Relaxed point defects in Hg4SeS3 (C2)

Each is one defect in a periodic cell, named by the atoms that it adds and removes. Nearby atoms may have rearranged, and its site needn't be the most stable one. Unless it was free, the lattice is the bulk crystal's, which may come from another functional.

One S vacancy (Hg36S26Se9, charge +2), relaxed in r2SCAN+rVV10:
71
Lattice="0.0065 0 -9.5958 -14.5504 0 -0.0156 -7.2752 12.6082 -0.0078" pbc="T T T"
S -7.295 2.062 -9.582
S -3.686 4.191 -9.594
S -14.459 6.312 -9.577
Se -7.273 6.37 -9.57
Se -14.53 10.525 -9.574
S -18.059 8.418 -9.543
S -10.81 8.413 -9.455
Hg -8.978 9.711 -8.37
Hg -4.664 2.612 -8.085
Hg -11.948 2.755 -8.101
Hg -8.381 4.633 -8.113
Hg -8.366 0.587 -8.005
Hg -1.144 0.651 -7.977
Hg -15.541 4.856 -7.988
Hg -11.954 6.914 -7.961
Hg -15.671 8.936 -7.97
Hg -19.263 11.097 -8.027
Hg -12.065 11.211 -8.035
Hg -4.702 7.071 -7.929
S -5.494 1.053 -6.468
S -12.766 5.235 -6.488
S -5.515 9.424 -6.46
Se -12.786 1.075 -6.432
S -9.127 3.125 -6.391
S -16.354 3.201 -6.426
Se -5.501 5.244 -6.362
Se -12.748 9.429 -6.361
S -9.073 11.447 -6.444
S -16.407 11.583 -6.414
S -16.333 7.273 -6.34
Hg -10.996 5.007 -4.903
Hg -18.25 9.257 -4.888
Hg -7.167 11.254 -4.939
Hg -10.899 0.848 -4.789
Hg -3.769 0.914 -4.807
Hg -7.336 2.865 -4.779
Hg -14.52 3.035 -4.846
Hg -3.509 5.004 -4.793
Hg -14.52 7.152 -4.767
Hg -14.614 11.432 -4.816
Hg -10.981 9.371 -4.606
Hg -6.97 6.347 -4.379
Se -1.785 1.02 -3.286
S -12.705 3.277 -3.268
Se -9.085 5.321 -3.301
Se -16.338 9.452 -3.251
S -19.964 11.561 -3.333
S -12.774 11.632 -3.258
S -9.093 1.065 -3.2
S -5.491 3.107 -3.219
S -12.692 7.336 -3.194
S -9.07 9.441 -3.157
S -16.345 5.223 -3.126
S -5.201 7.476 -3.095
Hg -13.483 0.513 -1.655
Hg -13.577 8.958 -1.668
Hg -9.812 11.248 -1.705
Hg -6.271 0.627 -1.629
Hg -9.917 2.613 -1.582
Hg -2.546 2.774 -1.613
Hg -13.49 4.854 -1.63
Hg -17.182 6.883 -1.585
Hg -9.601 7.15 -1.59
Hg -6.15 9.071 -1.606
Hg -17.215 11.123 -1.603
Hg -6.062 4.708 -1.48
Se -14.559 2.166 -0.073
S -10.837 4.218 -0.071
S -7.109 10.644 -0.104
S -3.597 0.014 -0.011
S -18.244 12.6 -0.02

One S vacancy (Hg36S26Se9, charge -2), relaxed in r2SCAN+rVV10:
71
Lattice="0.0065 0 -9.5958 -14.5504 0 -0.0156 -7.2752 12.6082 -0.0078" pbc="T T T"
S -7.292 2.163 -9.576
S -18.147 8.39 -9.586
S -18.219 12.579 -9.569
S -3.533 4.262 -9.441
Hg -11.854 2.798 -8.067
Hg -11.891 6.914 -8.056
Hg -1.045 0.571 -7.981
Hg -8.256 0.684 -7.975
Hg -4.629 2.714 -7.983
Hg -15.596 4.827 -8.029
Hg -4.725 6.869 -8.044
Hg -15.607 8.945 -8.012
Hg -8.3 9.068 -7.983
Hg -19.223 11.091 -8.017
Hg -11.888 11.152 -8.039
Hg -8.824 4.314 -7.516
S -5.356 0.957 -6.526
S -12.686 5.272 -6.497
Se -12.633 1.124 -6.378
S -16.319 3.202 -6.4
Se -5.593 5.18 -6.378
S -16.36 7.324 -6.401
S -9.122 7.494 -6.379
Se -12.743 9.461 -6.377
S -5.47 9.478 -6.447
S -9.045 11.535 -6.386
S -16.329 11.701 -6.388
Hg -7.729 2.76 -5.118
Hg -3.638 0.875 -4.858
Hg -10.897 5.095 -4.909
Hg -7.266 7.222 -4.859
Hg -14.546 3.068 -4.812
Hg -14.552 7.173 -4.817
Hg -18.267 9.265 -4.824
Hg -10.821 9.294 -4.769
Hg -7.249 11.382 -4.791
Hg -14.518 11.527 -4.809
Hg -10.812 0.912 -4.695
Hg -3.701 5.075 -4.724
S -12.748 3.235 -3.257
Se -8.997 5.156 -3.293
S -12.723 7.31 -3.261
S -5.407 7.46 -3.34
Se -16.312 9.442 -3.259
S -19.981 11.541 -3.253
Se -1.764 1.068 -3.208
S -16.387 5.299 -3.206
S -9.035 9.482 -3.172
S -12.742 11.62 -3.193
S -9.151 0.901 -2.968
S -5.259 3.098 -3.044
Hg -6.213 0.783 -1.687
Hg -2.834 2.827 -1.702
Hg -13.455 0.529 -1.619
Hg -9.917 2.684 -1.581
Hg -13.518 4.843 -1.631
Hg -6.178 4.771 -1.615
Hg -17.147 6.914 -1.598
Hg -13.39 8.988 -1.643
Hg -17.17 11.122 -1.584
Hg -9.82 11.115 -1.607
Hg -9.731 6.874 -1.539
Hg -6.304 8.767 -1.481
S -11.044 4.264 -0.195
Se -7.282 6.386 -0.07
S -10.951 8.411 -0.072
S -3.547 0.001 -0.025
Se -14.506 2.144 -0.015
S -14.556 6.316 -0.023
S -7.255 10.476 -0.024
Se -14.539 10.554 -0.022

One S vacancy (Hg36S26Se9, charge +1, atomic moments summing to 0.6 μB), loosely relaxed in r2SCAN+rVV10:
71
Lattice="0.0065 0 -9.5958 -14.5504 0 -0.0156 -7.2752 12.6082 -0.0078" pbc="T T T"
S -3.71 4.208 -9.573
Se -7.308 6.393 -9.565
S -18.069 8.434 -9.565
Se -14.524 10.527 -9.586
S -18.227 12.574 -9.602
S -10.857 8.444 -9.526
Hg -4.664 2.618 -8.067
Hg -11.917 2.731 -8.121
Hg -8.334 4.653 -8.076
Hg -11.992 6.891 -8.1
Hg -19.341 11.079 -8.071
Hg -11.92 11.135 -8.065
Hg -8.306 0.561 -8.02
Hg -1.103 0.55 -8.01
Hg -15.605 4.84 -8.011
Hg -4.703 7.072 -7.972
Hg -15.639 8.946 -7.97
Hg -8.527 9.079 -7.84
S -12.787 5.246 -6.558
S -5.474 1.063 -6.45
Se -12.763 1.069 -6.439
S -9.096 3.127 -6.392
S -16.393 3.218 -6.411
Se -5.535 5.292 -6.372
S -16.34 7.294 -6.359
S -5.534 9.44 -6.446
Se -12.707 9.45 -6.371
S -9.09 11.525 -6.384
S -16.364 11.592 -6.41
Hg -11.042 5.056 -4.942
Hg -18.27 9.306 -4.882
Hg -10.875 0.868 -4.801
Hg -3.707 0.902 -4.837
Hg -7.303 2.909 -4.78
Hg -14.567 3.05 -4.834
Hg -3.588 5.068 -4.76
Hg -14.54 7.19 -4.773
Hg -7.242 11.402 -4.84
Hg -14.574 11.463 -4.811
Hg -10.863 9.427 -4.71
Hg -7.011 6.559 -4.478
Se -9.094 5.394 -3.386
S -12.722 3.264 -3.286
Se -16.341 9.465 -3.276
S -19.972 11.577 -3.3
S -9.076 1.058 -3.205
Se -1.791 1.061 -3.239
S -5.49 3.148 -3.2
S -12.705 7.331 -3.223
S -9.012 9.442 -3.204
S -12.757 11.631 -3.245
S -16.388 5.237 -3.139
S -5.247 7.511 -3.077
Hg -13.536 4.833 -1.661
Hg -13.492 0.495 -1.605
Hg -6.233 0.612 -1.618
Hg -9.89 2.614 -1.597
Hg -2.638 2.759 -1.584
Hg -17.161 6.908 -1.589
Hg -9.788 7.105 -1.63
Hg -13.475 8.973 -1.646
Hg -6.204 9.104 -1.581
Hg -17.201 11.106 -1.596
Hg -9.737 11.123 -1.613
Hg -6.153 4.753 -1.508
S -10.835 4.205 -0.098
S -10.87 12.586 -0.066
S -7.284 2.044 -0.008
Se -14.572 2.146 -0.045
S -14.556 6.283 -0.035
S -7.273 10.559 -0.037

One S vacancy (Hg36S26Se9, charge -1, atomic moments summing to 0.7 μB), relaxed in r2SCAN+rVV10:
71
Lattice="0.0065 0 -9.5958 -14.5504 0 -0.0156 -7.2752 12.6082 -0.0078" pbc="T T T"
S -7.29 2.124 -9.585
S -14.532 6.299 -9.603
S -7.257 10.446 -9.597
S -18.205 12.601 -9.612
S -3.602 4.243 -9.522
Se -7.326 6.227 -9.526
Hg -11.9 2.745 -8.054
Hg -4.676 6.932 -8.056
Hg -8.259 0.607 -8.027
Hg -1.077 0.559 -7.979
Hg -4.65 2.721 -8.002
Hg -15.6 4.815 -8.032
Hg -11.909 6.907 -8.04
Hg -15.596 8.943 -8.011
Hg -8.296 9.014 -7.975
Hg -19.201 11.095 -8.04
Hg -11.903 11.158 -8.035
Hg -8.559 4.305 -7.504
S -5.441 1.026 -6.506
S -12.704 5.264 -6.48
S -20.011 9.48 -6.472
Se -12.71 1.075 -6.38
S -16.33 3.207 -6.4
Se -5.487 5.254 -6.374
S -16.352 7.324 -6.402
S -9.103 7.436 -6.369
Se -12.742 9.464 -6.376
S -9.07 11.523 -6.382
S -16.339 11.681 -6.396
Hg -7.607 2.939 -5.138
Hg -3.692 0.889 -4.876
Hg -14.55 3.073 -4.797
Hg -10.965 5.143 -4.843
Hg -14.545 7.174 -4.821
Hg -7.265 7.228 -4.824
Hg -18.257 9.279 -4.843
Hg -10.829 9.285 -4.761
Hg -7.275 11.372 -4.788
Hg -14.522 11.488 -4.82
Hg -10.859 0.911 -4.721
Hg -3.625 5.102 -4.716
Se -9.023 5.186 -3.285
S -12.719 7.303 -3.259
S -5.439 7.428 -3.262
Se -16.312 9.46 -3.273
S -19.996 11.538 -3.255
Se -1.814 1.076 -3.234
S -5.443 3.116 -3.188
S -12.739 3.231 -3.226
S -16.354 5.281 -3.169
S -9.053 9.474 -3.154
S -12.74 11.62 -3.208
S -9.084 1.045 -3.129
Hg -6.208 0.776 -1.709
Hg -2.828 2.8 -1.699
Hg -13.481 0.528 -1.629
Hg -9.866 2.706 -1.587
Hg -6.239 4.736 -1.613
Hg -13.496 4.832 -1.601
Hg -17.133 6.917 -1.6
Hg -13.377 8.979 -1.643
Hg -9.848 11.111 -1.596
Hg -17.145 11.154 -1.615
Hg -9.696 6.872 -1.481
Hg -6.289 8.844 -1.513
S -10.903 4.22 -0.053
S -10.955 8.4 -0.051
S -3.573 0.01 -0.019
Se -14.536 2.128 -0.019
S -18.144 8.422 -0.032
Se -14.529 10.544 -0.027

One Se vacancy (Hg36S27Se8, charge +2), relaxed in r2SCAN+rVV10:
71
Lattice="0.0065 0 -9.5958 -14.5504 0 -0.0156 -7.2752 12.6082 -0.0078" pbc="T T T"
S -3.622 4.212 -9.585
S -3.528 0.05 -9.5
S -10.999 8.403 -9.534
Hg -19.347 11.091 -8.204
Hg -15.618 4.802 -8.092
Hg -8.223 0.665 -7.968
Hg -4.749 2.795 -7.979
Hg -8.336 4.828 -7.974
Hg -11.965 6.866 -7.975
Hg -4.644 7.005 -8.05
Hg -15.637 8.883 -8.034
Hg -8.304 9.064 -7.995
Hg -12.024 11.146 -8.012
Hg -11.84 2.786 -7.941
Hg -1.954 0.84 -7.539
S -19.962 9.422 -6.584
S -16.284 3.091 -6.529
Se -12.792 1.02 -6.434
S -5.469 1.077 -6.427
S -9.076 3.148 -6.412
S -12.731 5.194 -6.423
Se -5.472 5.269 -6.414
S -16.318 7.196 -6.446
S -9.078 7.444 -6.378
S -16.354 11.643 -6.443
Se -12.795 9.445 -6.315
S -9.115 11.315 -6.312
Hg -10.726 0.773 -4.954
Hg -10.889 5.172 -4.902
Hg -18.228 9.343 -4.92
Hg -14.549 2.669 -4.815
Hg -7.271 2.983 -4.809
Hg -14.546 7.089 -4.817
Hg -7.271 7.325 -4.806
Hg -14.546 11.347 -4.817
Hg -7.272 11.304 -4.809
Hg -3.815 0.769 -4.666
Hg -3.655 5.174 -4.715
Hg -10.864 9.342 -4.711
Se -16.296 9.444 -3.318
S -19.982 11.31 -3.318
Se -1.75 1.02 -3.182
S -9.073 1.075 -3.191
S -5.466 3.149 -3.207
S -16.362 5.195 -3.211
Se -9.073 5.266 -3.203
S -12.773 7.195 -3.189
S -5.463 7.443 -3.235
S -12.737 11.644 -3.191
S -12.807 3.089 -3.107
S -9.129 9.42 -3.047
Hg -12.589 0.838 -2.082
Hg -6.318 0.669 -1.653
Hg -2.704 2.79 -1.679
Hg -17.125 6.868 -1.658
Hg -9.79 2.796 -1.639
Hg -6.205 4.832 -1.645
Hg -9.896 7.006 -1.568
Hg -13.451 8.882 -1.599
Hg -6.234 9.067 -1.618
Hg -17.065 11.148 -1.623
Hg -13.47 4.801 -1.544
Hg -9.743 11.088 -1.426
S -11.014 0.05 -0.118
S -18.095 8.404 -0.099
S -7.276 2.134 -0.011
S -10.924 4.21 -0.034
S -14.549 6.284 -0.021
Se -7.276 6.4 -0.011
Se -14.548 10.522 -0.019
S -7.275 10.542 -0.008

One Se vacancy (Hg36S27Se8, charge -2), relaxed in r2SCAN+rVV10:
71
Lattice="0.0065 0 -9.5958 -14.5504 0 -0.0156 -7.2752 12.6082 -0.0078" pbc="T T T"
S -3.634 4.153 -9.588
S -10.968 8.392 -9.607
S -18.11 12.59 -9.559
Hg -0.894 1.083 -8.362
Hg -19.222 11.067 -8.089
Hg -8.339 0.591 -8.017
Hg -4.65 2.647 -8.021
Hg -11.914 2.677 -8.033
Hg -8.334 4.746 -7.973
Hg -15.578 4.769 -7.976
Hg -11.942 6.901 -8.026
Hg -4.667 6.979 -7.989
Hg -15.631 8.948 -7.965
Hg -8.256 9.121 -7.97
Hg -11.963 11.134 -8.038
S -5.458 9.357 -6.591
S -12.719 5.245 -6.498
Se -12.845 1.022 -6.416
S -5.442 1.046 -6.425
S -9.088 3.084 -6.402
Se -5.496 5.226 -6.375
S -16.335 7.262 -6.407
S -9.047 7.413 -6.433
Se -12.722 9.428 -6.356
S -16.343 11.574 -6.4
S -16.436 3.307 -6.284
S -9.156 11.414 -6.265
Hg -3.518 0.772 -4.96
Hg -10.97 5.069 -4.851
Hg -10.625 9.484 -4.925
Hg -7.27 2.883 -4.811
Hg -14.547 3.047 -4.817
Hg -3.575 5.078 -4.765
Hg -14.546 7.152 -4.817
Hg -7.272 7.22 -4.809
Hg -14.545 11.422 -4.817
Hg -7.272 11.357 -4.808
Hg -11.022 0.775 -4.657
Hg -18.468 9.485 -4.707
S -19.939 11.415 -3.365
S -12.659 3.302 -3.349
Se -16.369 9.427 -3.279
S -9.097 1.043 -3.192
Se -1.696 1.024 -3.199
S -5.454 3.085 -3.217
Se -9.047 5.223 -3.244
S -12.756 7.258 -3.227
S -5.496 7.412 -3.185
S -12.746 11.576 -3.234
S -16.374 5.246 -3.136
S -9.086 9.355 -3.023
Hg -13.515 4.767 -1.659
Hg -13.457 8.947 -1.67
Hg -6.284 9.125 -1.65
Hg -6.199 0.594 -1.601
Hg -9.887 2.646 -1.596
Hg -2.631 2.682 -1.589
Hg -6.209 4.749 -1.648
Hg -17.148 6.905 -1.608
Hg -9.874 6.978 -1.63
Hg -17.125 11.135 -1.596
Hg -9.867 11.069 -1.544
Hg -13.653 1.092 -1.238
S -10.983 12.592 -0.075
S -7.275 2.068 -0.011
S -10.911 4.149 -0.03
S -14.549 6.17 -0.02
Se -7.277 6.334 -0.011
S -18.126 8.394 -0.027
Se -14.548 10.503 -0.02
S -7.275 10.596 -0.01

One Se vacancy (Hg36S27Se8, charge +1, atomic moments summing to 0.6 μB), loosely relaxed in r2SCAN+rVV10:
71
Lattice="0.0065 0 -9.5958 -14.5504 0 -0.0156 -7.2752 12.6082 -0.0078" pbc="T T T"
S -3.503 0.041 -9.593
S -3.63 4.196 -9.589
S -14.545 6.313 -9.61
S -10.948 8.405 -9.571
Hg -1.105 0.7 -8.172
Hg -19.283 11.076 -8.086
Hg -8.246 0.626 -7.977
Hg -4.6 2.696 -7.991
Hg -15.529 4.818 -8.026
Hg -8.312 4.761 -7.986
Hg -11.918 6.901 -7.978
Hg -4.642 6.953 -8.041
Hg -15.616 8.945 -8.01
Hg -8.308 9.073 -7.985
Hg -11.868 11.217 -7.98
Hg -11.772 2.749 -7.928
S -16.2 3 -6.614
S -5.46 9.436 -6.486
Se -12.798 1.029 -6.433
S -5.422 1.057 -6.445
S -9.074 3.119 -6.402
S -12.72 5.24 -6.433
Se -5.467 5.233 -6.402
S -16.323 7.272 -6.426
S -9.062 7.423 -6.397
Se -12.73 9.477 -6.377
S -9.064 11.528 -6.39
S -16.35 11.625 -6.412
Hg -3.63 0.761 -4.852
Hg -10.906 5.153 -4.894
Hg -18.273 9.337 -4.855
Hg -10.901 0.765 -4.777
Hg -14.551 2.812 -4.815
Hg -7.27 2.947 -4.809
Hg -14.547 7.187 -4.814
Hg -7.271 7.283 -4.808
Hg -10.815 9.344 -4.78
Hg -7.278 11.342 -4.81
Hg -14.548 11.468 -4.817
Hg -3.637 5.152 -4.722
Se -16.361 9.478 -3.255
Se -1.743 1.027 -3.181
S -9.12 1.055 -3.172
S -5.467 3.118 -3.214
S -16.374 5.243 -3.196
Se -9.077 5.233 -3.215
S -12.77 7.266 -3.202
S -5.479 7.421 -3.219
S -20.037 11.514 -3.247
S -12.744 11.625 -3.225
S -9.084 9.431 -3.125
S -12.903 2.994 -3.008
Hg -2.768 2.749 -1.688
Hg -17.176 6.903 -1.651
Hg -17.223 11.222 -1.655
Hg -6.29 0.628 -1.642
Hg -9.931 2.702 -1.626
Hg -13.568 4.82 -1.599
Hg -6.228 4.763 -1.632
Hg -9.901 6.956 -1.575
Hg -13.477 8.943 -1.623
Hg -6.238 9.066 -1.626
Hg -13.376 0.697 -1.488
Hg -9.82 11.075 -1.547
S -18.149 8.407 -0.058
S -11.052 0.044 -0.027
S -7.275 2.086 -0.012
S -10.914 4.196 -0.028
Se -7.276 6.361 -0.011
S -7.276 10.529 -0.01
Se -14.552 10.553 -0.02

One Se vacancy (Hg36S27Se8, charge -1, atomic moments summing to 0.7 μB), relaxed in r2SCAN+rVV10:
71
Lattice="0.0065 0 -9.5958 -14.5504 0 -0.0156 -7.2752 12.6082 -0.0078" pbc="T T T"
S -10.914 0.007 -9.568
S -3.631 4.171 -9.583
S -10.961 8.392 -9.603
Hg -0.833 0.902 -8.408
Hg -19.222 11.079 -8.06
Hg -8.314 0.598 -8
Hg -11.886 2.711 -8.012
Hg -4.643 2.658 -8.02
Hg -8.336 4.725 -7.983
Hg -15.545 4.777 -8.001
Hg -11.931 6.891 -8.016
Hg -4.645 6.966 -7.995
Hg -15.625 8.951 -7.974
Hg -8.283 9.06 -7.965
Hg -11.915 11.155 -8.048
S -12.727 5.242 -6.47
S -5.465 9.41 -6.523
Se -12.83 1.041 -6.427
S -5.433 1.054 -6.43
S -9.09 3.086 -6.394
S -16.348 3.198 -6.405
Se -5.478 5.223 -6.383
S -16.336 7.278 -6.404
S -9.071 7.402 -6.402
Se -12.708 9.457 -6.378
S -16.349 11.59 -6.399
S -9.058 11.564 -6.391
Hg -3.515 0.764 -4.966
Hg -10.688 9.447 -4.888
Hg -7.271 2.89 -4.811
Hg -14.546 3.023 -4.817
Hg -10.974 5.074 -4.843
Hg -3.571 5.079 -4.774
Hg -14.546 7.18 -4.818
Hg -7.271 7.225 -4.811
Hg -14.544 11.442 -4.817
Hg -7.27 11.428 -4.807
Hg -18.407 9.452 -4.742
Hg -11.028 0.761 -4.647
Se -16.383 9.455 -3.256
Se -1.71 1.043 -3.189
S -9.106 1.051 -3.188
S -5.454 3.087 -3.225
S -12.743 3.195 -3.231
S -16.367 5.243 -3.165
Se -9.065 5.221 -3.236
S -12.755 7.277 -3.232
S -5.472 7.4 -3.218
S -20.035 11.564 -3.238
S -12.739 11.592 -3.234
S -9.077 9.409 -3.095
Hg -13.464 8.95 -1.659
Hg -6.257 9.061 -1.654
Hg -6.225 0.601 -1.618
Hg -9.895 2.657 -1.598
Hg -2.657 2.716 -1.608
Hg -6.209 4.728 -1.637
Hg -13.546 4.775 -1.636
Hg -17.159 6.893 -1.618
Hg -9.896 6.966 -1.624
Hg -9.866 11.081 -1.574
Hg -17.173 11.156 -1.586
Hg -13.719 0.918 -1.184
S -3.626 0.008 -0.05
S -7.275 2.064 -0.01
S -10.914 4.168 -0.036
S -14.549 6.22 -0.021
Se -7.277 6.317 -0.011
S -18.133 8.393 -0.031
Se -14.548 10.517 -0.019
S -7.274 10.487 -0.011

One Hg vacancy (Hg35S27Se9, charge -2), relaxed in r2SCAN+rVV10:
71
Lattice="0.0065 0 -9.5958 -14.5504 0 -0.0156 -7.2752 12.6082 -0.0078" pbc="T T T"
S -3.594 0.005 -9.586
S -7.26 2.168 -9.575
S -3.651 4.223 -9.581
Se -7.273 6.371 -9.588
S -18.109 8.393 -9.608
S -10.958 8.41 -9.605
S -7.275 10.464 -9.593
S -18.224 12.605 -9.591
Hg -11.951 2.759 -8.068
Hg -4.761 6.921 -8.085
Hg -1.069 0.548 -7.97
Hg -4.726 2.732 -8.028
Hg -15.584 4.829 -8.037
Hg -11.906 6.886 -8.027
Hg -15.643 8.948 -7.998
Hg -19.221 11.102 -8.03
Hg -11.951 11.159 -8.007
Hg -8.304 0.739 -7.94
Hg -8.32 9.062 -7.948
S -5.467 1.047 -6.475
S -12.724 5.272 -6.467
S -5.46 9.45 -6.48
Se -12.723 1.058 -6.386
S -16.349 3.207 -6.438
Se -5.566 5.214 -6.409
S -16.338 7.291 -6.39
S -16.324 11.613 -6.428
S -9.152 3.013 -6.301
S -9.123 7.475 -6.343
Se -12.764 9.466 -6.336
S -9.085 11.547 -6.349
Hg -10.62 1.092 -4.952
Hg -10.812 4.942 -5.013
Hg -14.541 3.047 -4.857
Hg -3.719 0.894 -4.843
Hg -7.319 2.981 -4.78
Hg -3.662 5.116 -4.774
Hg -14.516 7.14 -4.814
Hg -7.28 7.238 -4.81
Hg -10.811 9.207 -4.765
Hg -18.284 9.26 -4.824
Hg -14.547 11.435 -4.801
Hg -7.262 11.373 -4.785
S -12.75 3.186 -3.268
S -5.404 7.453 -3.31
Se -16.326 9.447 -3.26
S -19.998 11.483 -3.253
Se -1.809 1.061 -3.242
S -5.479 3.136 -3.221
Se -9.033 5.246 -3.247
S -16.393 5.256 -3.211
S -12.7 7.291 -3.237
S -12.763 11.659 -3.186
S -9.071 9.476 -3.117
S -9.096 0.965 -3.025
Hg -13.454 0.509 -1.659
Hg -6.295 0.677 -1.596
Hg -9.91 2.695 -1.583
Hg -2.623 2.763 -1.588
Hg -13.416 4.808 -1.612
Hg -6.235 4.796 -1.619
Hg -17.133 6.9 -1.617
Hg -13.433 8.929 -1.627
Hg -9.877 11.099 -1.56
Hg -17.161 11.188 -1.635
Hg -9.716 6.911 -1.462
Hg -6.326 8.751 -1.451
Se -14.57 2.101 -0.06
S -10.965 4.234 -0.09
S -14.561 6.278 -0.062
Se -14.538 10.526 -0.021

One Hg vacancy (Hg35S27Se9, charge -1, atomic moments summing to 0.7 μB), relaxed in r2SCAN+rVV10:
71
Lattice="0.0065 0 -9.5958 -14.5504 0 -0.0156 -7.2752 12.6082 -0.0078" pbc="T T T"
S -3.585 0.007 -9.571
S -7.263 2.185 -9.575
S -3.676 4.228 -9.589
S -10.966 8.397 -9.592
S -7.28 10.477 -9.561
S -18.228 12.595 -9.596
Hg -8.299 0.731 -7.958
Hg -11.954 2.741 -8.037
Hg -4.725 2.718 -8.041
Hg -15.581 4.829 -8.027
Hg -11.915 6.861 -8.023
Hg -4.693 6.954 -8.046
Hg -15.62 8.948 -8.01
Hg -19.214 11.114 -8.002
Hg -11.945 11.158 -8.003
Hg -1.073 0.56 -7.949
Hg -8.328 9.07 -7.929
S -5.464 1.061 -6.463
S -12.734 5.248 -6.459
S -5.449 9.451 -6.451
Se -12.729 1.015 -6.362
S -16.355 3.205 -6.431
Se -5.57 5.251 -6.409
S -16.33 7.292 -6.409
S -9.119 7.448 -6.366
S -16.308 11.612 -6.433
S -9.17 2.999 -6.285
Se -12.77 9.459 -6.346
S -9.076 11.54 -6.338
Hg -10.817 4.913 -5.015
Hg -10.619 1.079 -4.944
Hg -18.212 9.283 -4.873
Hg -3.715 0.902 -4.836
Hg -14.551 3.022 -4.843
Hg -7.326 2.971 -4.781
Hg -3.639 5.116 -4.798
Hg -14.516 7.122 -4.826
Hg -7.291 7.211 -4.82
Hg -10.834 9.216 -4.766
Hg -14.529 11.452 -4.807
Hg -7.289 11.319 -4.744
S -5.428 7.431 -3.288
Se -16.312 9.431 -3.257
Se -1.806 1.053 -3.229
S -12.758 3.133 -3.247
S -5.484 3.14 -3.23
S -16.393 5.249 -3.214
Se -9.047 5.241 -3.237
S -12.712 7.276 -3.238
S -12.76 11.669 -3.179
S -9.096 9.466 -3.115
S -20.067 11.345 -3.13
S -9.103 0.957 -3.02
Hg -6.177 4.851 -1.672
Hg -13.442 0.512 -1.617
Hg -6.295 0.691 -1.594
Hg -9.921 2.671 -1.562
Hg -2.622 2.763 -1.58
Hg -13.429 4.78 -1.613
Hg -17.116 6.895 -1.611
Hg -9.879 6.92 -1.561
Hg -13.442 8.924 -1.636
Hg -6.263 8.941 -1.56
Hg -9.905 11.11 -1.574
Hg -17.128 11.181 -1.626
Se -7.177 6.6 -0.167
S -10.96 4.215 -0.064
S -14.566 6.265 -0.069
Se -14.574 2.113 -0.038
S -18.124 8.41 -0.036
Se -14.534 10.532 -0.033

One interstitial S atom (Hg36S28Se9, charge -2), relaxed in r2SCAN+rVV10:
73
Lattice="0.0065 0 -9.5958 -14.5504 0 -0.0156 -7.2752 12.6082 -0.0078" pbc="T T T"
S -3.609 0.029 -9.582
Se -14.597 2.151 -9.596
S -10.905 4.15 -9.576
S -7.285 10.515 -9.559
S -10.859 8.393 -9.499
Se -14.612 10.79 -9.534
Hg -7.959 0.529 -8.611
Hg -4.686 2.76 -8.059
Hg -1.156 0.573 -7.956
Hg -11.898 2.665 -7.951
Hg -15.53 4.831 -7.998
Hg -8.325 4.943 -8.029
Hg -11.938 6.835 -8.028
Hg -4.649 7.044 -8.008
Hg -8.381 9.058 -7.964
Hg -19.257 11.092 -8.004
Hg -12.004 11.167 -8.04
Hg -15.676 9.169 -7.907
S -12.78 5.106 -6.609
S -9.217 0.595 -6.535
S -5.512 1.112 -6.516
S -1.873 3.21 -6.385
S -9.14 3.444 -6.372
Se -5.443 5.33 -6.374
S -16.297 7.32 -6.432
Se -12.765 9.439 -6.381
S -5.479 9.448 -6.415
S -9.162 11.499 -6.385
Se -12.896 1.033 -6.304
S -9.11 7.437 -6.318
S -16.483 11.22 -5.999
Hg -3.728 0.907 -4.896
Hg -7.264 3.098 -4.925
Hg -14.429 7.058 -4.923
Hg -14.614 3.004 -4.805
Hg -11.059 5.067 -4.781
Hg -3.514 5.13 -4.781
Hg -18.265 9.174 -4.751
Hg -7.354 11.304 -4.805
Hg -7.306 7.225 -4.743
Hg -10.91 9.135 -4.691
Hg -14.503 11.205 -4.615
Hg -11.122 0.966 -4.492
S -12.491 7.02 -3.515
S -5.385 3.231 -3.421
Se -1.811 1.023 -3.253
S -12.801 3.173 -3.202
Se -9.04 5.206 -3.155
S -5.479 7.42 -3.18
S -20.093 11.458 -3.238
S -12.631 11.711 -3.209
S -9.164 0.994 -3.064
S -16.321 5.239 -3.145
Se -16.3 9.243 -3.127
S -9.108 9.459 -3.103
Hg -6.128 0.904 -1.824
Hg -6.086 4.857 -1.705
Hg -13.501 0.488 -1.557
Hg -2.575 2.773 -1.606
Hg -13.478 4.874 -1.623
Hg -13.535 8.764 -1.638
Hg -6.236 9.069 -1.582
Hg -17.143 11.097 -1.619
Hg -9.936 11.1 -1.566
Hg -9.793 2.689 -1.499
Hg -17.055 6.888 -1.532
Hg -9.859 6.926 -1.527
S -7.104 2.486 -0.287
S -18.374 12.544 -0.095
S -3.66 4.257 -0.039
S -14.545 6.349 -0.043
Se -7.19 6.469 -0.044
S -18.131 8.448 -0.033
